Relaxed crystal structures

(ClO2)BF4 (Cc), relaxed in r2SCAN+rVV10:
{"group": "Cc", "cell": {"a": 5.226, "b": 8.246, "c": 9.39, "beta": 99.99}, "sites": [["B", "4a", 0, 0.0743, 0], ["Cl", "4a", 0.0024, 0.429, 0.2367], ["O", "4a", 0.4286, 0.2134, 0.8029], ["O", "4a", 0.4496, 0.0799, 0.2972], ["F", "4a", 0.1454, 0.2094, 0.0479], ["F", "4a", 0.1423, 0.0683, 0.5483], ["F", "4a", 0.2632, 0.4264, 0.5471], ["F", "4a", 0.4527, 0.4299, 0.3458]]}

Al2(BO3)F3 (R32), relaxed in r2SCAN+rVV10:
{"group": "R32", "cell": {"a": 4.489, "c": 13.328}, "sites": [["Al", "6c", 0, 0, 0.2536], ["B", "3a", 0, 0, 0], ["O", "9d", 0.3075, 0, 0], ["F", "9e", 0.6386, 0, 0.5]]}

Ca3B2O4F4 (C2), relaxed in r2SCAN+rVV10:
{"group": "C2", "cell": {"a": 6.384, "b": 4.104, "c": 12.044, "beta": 92.95}, "sites": [["Ca", "2a", 0, 0, 0], ["Ca", "4c", 0.3466, 0.0044, 0.2577], ["F", "4c", 0.3429, 0, 0.0646], ["F", "4c", 0.0026, -0.0008, 0.1924], ["O", "4c", 0.6931, 0.9843, 0.3391], ["B", "4c", 0.7289, 0.0888, 0.4424], ["O", "4c", 0.7673, 0.4191, 0.4578]]}

LaBO2F2 (C2), relaxed in r2SCAN+rVV10:
{"group": "C2", "cell": {"a": 6.949, "b": 4.247, "c": 10.005, "beta": 89.83}, "sites": [["La", "4c", 0.345, 0, 0.1814], ["F", "4c", 0.0068, -0.0031, 0.1714], ["F", "4c", 0.6692, -0.0026, 0.0569], ["O", "4c", 0.6764, 0.9808, 0.3147], ["B", "4c", 0.7225, 0.0843, 0.435], ["O", "4c", 0.7563, 0.4083, 0.4486]]}

Cd3B2O4F4 (C2), relaxed in r2SCAN+rVV10:
{"group": "C2", "cell": {"a": 6.148, "b": 4.144, "c": 11.992, "beta": 94.51}, "sites": [["Cd", "2a", 0, 0, 0], ["Cd", "4c", 0.3501, 0.0103, 0.2577], ["F", "4c", 0.3471, -0.0002, 0.066], ["F", "4c", 0.0001, -0.0005, 0.1912], ["O", "4c", 0.6929, 0.9713, 0.3375], ["B", "4c", 0.7295, 0.0765, 0.4422], ["O", "4c", 0.7491, 0.4061, 0.4584]]}

Ca3B2O4F4 (C2), relaxed in r2SCAN:
{"group": "C2", "cell": {"a": 6.435, "b": 4.116, "c": 12.069, "beta": 92.97}, "sites": [["Ca", "2a", 0, 0, 0], ["Ca", "4c", 0.3467, 0.0049, 0.2579], ["F", "4c", 0.3421, 0.0002, 0.0645], ["F", "4c", 0.0038, -0.0007, 0.1926], ["O", "4c", 0.6928, 0.9846, 0.3393], ["B", "4c", 0.7287, 0.0879, 0.4425], ["O", "4c", 0.7674, 0.4172, 0.4582]]}

Ca3B2O4F4 (C2), relaxed in r2SCAN+rVV10:
{"group": "C2", "cell": {"a": 20.767, "b": 3.879, "c": 3.844, "beta": 92.53}, "sites": [["Ca", "2a", 0, 0, 0], ["Ca", "4c", 0.1291, 0.5003, 0.5078], ["F", "4c", 0.0627, 0.0001, 0.5181], ["F", "4c", 0.0674, 0.4998, 0.0033], ["O", "4c", 0.1858, 0.9944, 0.3619], ["B", "4c", 0.2268, 0.1009, 0.1343], ["O", "4c", 0.2178, 0.4226, 0.9691]]}

Ca3B2O4F4 (C2), relaxed in r2SCAN+rVV10:
{"group": "C2", "cell": {"a": 13.79, "b": 4.035, "c": 5.657, "beta": 98.13}, "sites": [["Ca", "2a", 0, 0, 0], ["Ca", "4c", 0.139, 0.534, 0.5595], ["F", "4c", 0.016, 0.5207, 0.2509], ["F", "4c", 0.1833, 0.0075, 0.36], ["O", "4c", 0.1293, 1.015, 0.7901], ["B", "4c", 0.2071, 0.1249, 0.9342], ["O", "4c", 0.2064, 0.4564, 0.9971]]}
